Relaxed crystal structures

EuInCl3 (Cmcm), relaxed in r2SCAN+rVV10:
{"group": "Cmcm", "cell": {"a": 4.254, "b": 13.158, "c": 10.542}, "sites": [["Eu", "4a", 0, 0, 0], ["In", "4c", 0, 0.2536, 0.25], ["Cl", "4c", 0, 0.9213, 0.25], ["Cl", "8f", 0, 0.3604, 0.5469]]}

Mg3In2Cl8 (R-3m), relaxed in r2SCAN+rVV10:
{"group": "R-3m", "cell": {"a": 7.292, "c": 22.932}, "sites": [["Mg", "9e", 0.5, 0, 0], ["In", "6c", 0, 0, 0.1815], ["Cl", "6c", 0, 0, 0.3952], ["Cl", "18h", 0.8274, 0.1726, 0.0604]]}

K2Mg3Cl8 (R-3m), relaxed in r2SCAN+rVV10:
{"group": "R-3m", "cell": {"a": 7.411, "c": 21.288}, "sites": [["Mg", "9e", 0.5, 0, 0], ["K", "6c", 0, 0, 0.1594], ["Cl", "6c", 0, 0, 0.3997], ["Cl", "18h", 0.8245, 0.1755, 0.0642]]}

In2Ti3Cl8 (R3m), relaxed in r2SCAN+rVV10:
{"group": "R3m", "cell": {"a": 6.832, "c": 23.728}, "sites": [["Ti", "9b", 0.4723, 0.5277, 0], ["In", "3a", 0, 0, 0.1724], ["In", "3a", 0, 0, 0.8112], ["Cl", "3a", 0, 0, 0.4093], ["Cl", "3a", 0, 0, 0.6114], ["Cl", "9b", 0.8348, 0.1652, 0.0571], ["Cl", "9b", 0.1672, 0.8328, 0.9339]]}

InV2Cl6 (P2/m), relaxed in r2SCAN+rVV10:
{"group": "P2/m", "cell": {"a": 6.389, "b": 11.071, "c": 6.505, "beta": 90.99}, "sites": [["In", "1c", 0, 0, 0.5], ["In", "1e", 0.5, 0.5, 0], ["V", "2i", 0, 0.3336, 0], ["V", "2j", 0.5, 0.1621, 0], ["Cl", "2m", 0.3762, 0, 0.2197], ["Cl", "4o", 0.8213, 0.1879, 0.2083], ["Cl", "2n", 0.8444, 0.5, 0.2128], ["Cl", "4o", 0.3316, 0.3314, 0.2119]]}

In2V3Cl8 (R-3m), relaxed in r2SCAN+rVV10:
{"group": "R-3m", "cell": {"a": 7.136, "c": 23.373}, "sites": [["V", "9e", 0.5, 0, 0], ["In", "6c", 0, 0, 0.1852], ["Cl", "6c", 0, 0, 0.3942], ["Cl", "18h", 0.8296, 0.1704, 0.0598]]}

In2V3Cl8 (P63mc), relaxed in r2SCAN+rVV10:
{"group": "P6_3mc", "cell": {"a": 7.164, "c": 15.334}, "sites": [["V", "6c", 0.4991, 0.5009, 0], ["In", "2a", 0, 0, 0.2185], ["In", "2b", "2/3", "1/3", 0.2717], ["Cl", "2b", "1/3", "2/3", 0.0932], ["Cl", "2b", "2/3", "1/3", 0.9084], ["Cl", "6c", 0.8284, 0.1716, 0.0905], ["Cl", "6c", 0.1701, 0.8299, 0.9094]]}

Mg3In2Cl8 (P63mc), relaxed in r2SCAN+rVV10:
{"group": "P6_3mc", "cell": {"a": 7.306, "c": 15.201}, "sites": [["Mg", "6c", 0.499, 0.501, 0], ["In", "2a", 0, 0, 0.2188], ["In", "2b", "2/3", "1/3", 0.2703], ["Cl", "2b", "1/3", "2/3", 0.0942], ["Cl", "2b", "2/3", "1/3", 0.9087], ["Cl", "6c", 0.8274, 0.1726, 0.0911], ["Cl", "6c", 0.1719, 0.8281, 0.9096]]}

In2Cr3Cl8 (P-3m1), relaxed in r2SCAN+rVV10:
{"group": "P-3m1", "cell": {"a": 7.283, "c": 14.734}, "sites": [["Cr", "3e", 0.5, 0, 0], ["Cr", "3f", 0.5, 0, 0.5], ["In", "2c", 0, 0, 0.2335], ["In", "2d", "2/3", "1/3", 0.2611], ["Cl", "2d", "1/3", "2/3", 0.1114], ["Cl", "2d", "1/3", "2/3", 0.3878], ["Cl", "6i", 0.8251, 0.1749, 0.0874], ["Cl", "6i", 0.8258, 0.1742, 0.4127]]}

Mg3In2Cl8 (P-3m1), relaxed in r2SCAN+rVV10:
{"group": "P-3m1", "cell": {"a": 7.304, "c": 15.169}, "sites": [["Mg", "3e", 0.5, 0, 0], ["Mg", "3f", 0.5, 0, 0.5], ["In", "2c", 0, 0, 0.2218], ["In", "2d", "2/3", "1/3", 0.2712], ["Cl", "2d", "1/3", "2/3", 0.0927], ["Cl", "2d", "1/3", "2/3", 0.4067], ["Cl", "6i", 0.8275, 0.1725, 0.0908], ["Cl", "6i", 0.8283, 0.1717, 0.409]]}

Mg3In2Cl8 (P63/mmc), relaxed in r2SCAN+rVV10:
{"group": "P6_3/mmc", "cell": {"a": 7.317, "c": 14.824}, "sites": [["Mg", "6g", 0.5, 0, 0], ["In", "2b", 0, 0, 0.25], ["In", "2c", "1/3", "2/3", 0.25], ["Cl", "4f", "1/3", "2/3", 0.5951], ["Cl", "12k", 0.1716, 0.3432, 0.0926]]}

Mg3In2Cl8 (P63mc), relaxed in HSE06:
{"group": "P6_3mc", "cell": {"a": 7.414, "c": 16.221}, "sites": [["Mg", "6c", 0.499, 0.501, 0], ["In", "2a", 0, 0, 0.1964], ["In", "2b", "2/3", "1/3", 0.2873], ["Cl", "2b", "1/3", "2/3", 0.0866], ["Cl", "2b", "2/3", "1/3", 0.916], ["Cl", "6c", 0.8245, 0.1755, 0.0853], ["Cl", "6c", 0.1753, 0.8247, 0.9145]]}

Mn3In2Cl8 (P63/mmc), relaxed in r2SCAN+rVV10:
{"group": "P6_3/mmc", "cell": {"a": 7.357, "c": 14.802}, "sites": [["Mn", "6g", 0.5, 0, 0], ["In", "2b", 0, 0, 0.25], ["In", "2c", "1/3", "2/3", 0.25], ["Cl", "4f", "1/3", "2/3", 0.5978], ["Cl", "12k", 0.1712, 0.3424, 0.0938]]}

In2V3Cl8 (P63/mmc), relaxed in r2SCAN+rVV10:
{"group": "P6_3/mmc", "cell": {"a": 7.18, "c": 14.918}, "sites": [["V", "6g", 0.5, 0, 0], ["In", "2b", 0, 0, 0.25], ["In", "2c", "1/3", "2/3", 0.25], ["Cl", "4f", "1/3", "2/3", 0.5949], ["Cl", "12k", 0.1702, 0.3404, 0.0925]]}

In2V3Cl8 (C2/m), relaxed in r2SCAN+rVV10:
{"group": "C2/m", "cell": {"a": 15.726, "b": 7.223, "c": 6.231, "beta": 106.12}, "sites": [["V", "2a", 0, 0, 0], ["V", "4h", 0, 0.2552, 0.5], ["In", "4i", 0.2794, 0, 0.8468], ["Cl", "4i", 0.0913, 0, 0.3977], ["Cl", "4i", 0.4015, 0, 0.5683], ["Cl", "8j", 0.091, 0.24, 0.892]]}

In2V3Cl8 (C2/m), relaxed in r2SCAN+rVV10:
{"group": "C2/m", "cell": {"a": 21.749, "b": 3.654, "c": 8.011, "beta": 89.11}, "sites": [["V", "2a", 0, 0, 0], ["V", "4i", 0.5997, 0, 0.7321], ["In", "4i", 0.6805, 0, 0.313], ["Cl", "4i", 0.1125, 0, 0.9436], ["Cl", "4i", 0.5126, 0, 0.2057], ["Cl", "4i", 0.7103, 0, 0.6664], ["Cl", "4i", 0.9144, 0, 0.4699]]}

Mn3In2Cl8 (P63mc), relaxed in r2SCAN+rVV10:
{"group": "P6_3mc", "cell": {"a": 7.353, "c": 14.97}, "sites": [["Mn", "6c", 0.499, 0.501, 0], ["In", "2a", 0, 0, 0.2282], ["In", "2b", "2/3", "1/3", 0.2621], ["Cl", "2b", "1/3", "2/3", 0.0982], ["Cl", "2b", "2/3", "1/3", 0.9048], ["Cl", "6c", 0.8282, 0.1718, 0.0935], ["Cl", "6c", 0.1713, 0.8287, 0.9076]]}

Mn3In2Cl8 (C2/m), relaxed in r2SCAN+rVV10:
{"group": "C2/m", "cell": {"a": 15.393, "b": 7.41, "c": 6.44, "beta": 107.06}, "sites": [["Mn", "2a", 0, 0, 0], ["Mn", "4h", 0, 0.2594, 0.5], ["In", "4i", 0.274, 0, 0.8403], ["Cl", "4i", 0.0951, 0, 0.3978], ["Cl", "4i", 0.3959, 0, 0.5564], ["Cl", "8j", 0.093, 0.2378, 0.8904]]}

Mn3In2Cl8 (C2/m), relaxed in r2SCAN+rVV10:
{"group": "C2/m", "cell": {"a": 21.628, "b": 3.705, "c": 8.22, "beta": 91.89}, "sites": [["Mn", "2a", 0, 0, 0], ["Mn", "4i", 0.6042, 0, 0.7259], ["In", "4i", 0.6768, 0, 0.3113], ["Cl", "4i", 0.1153, 0, 0.9477], ["Cl", "4i", 0.511, 0, 0.2071], ["Cl", "4i", 0.7155, 0, 0.6701], ["Cl", "4i", 0.9139, 0, 0.4699]]}

Mn3In2Cl8 (R-3m), relaxed in r2SCAN+rVV10:
{"group": "R-3m", "cell": {"a": 7.375, "c": 22.25}, "sites": [["Mn", "9e", 0.5, 0, 0], ["In", "6c", 0, 0, 0.1703], ["Cl", "6c", 0, 0, 0.3986], ["Cl", "18h", 0.8269, 0.1731, 0.0626]]}
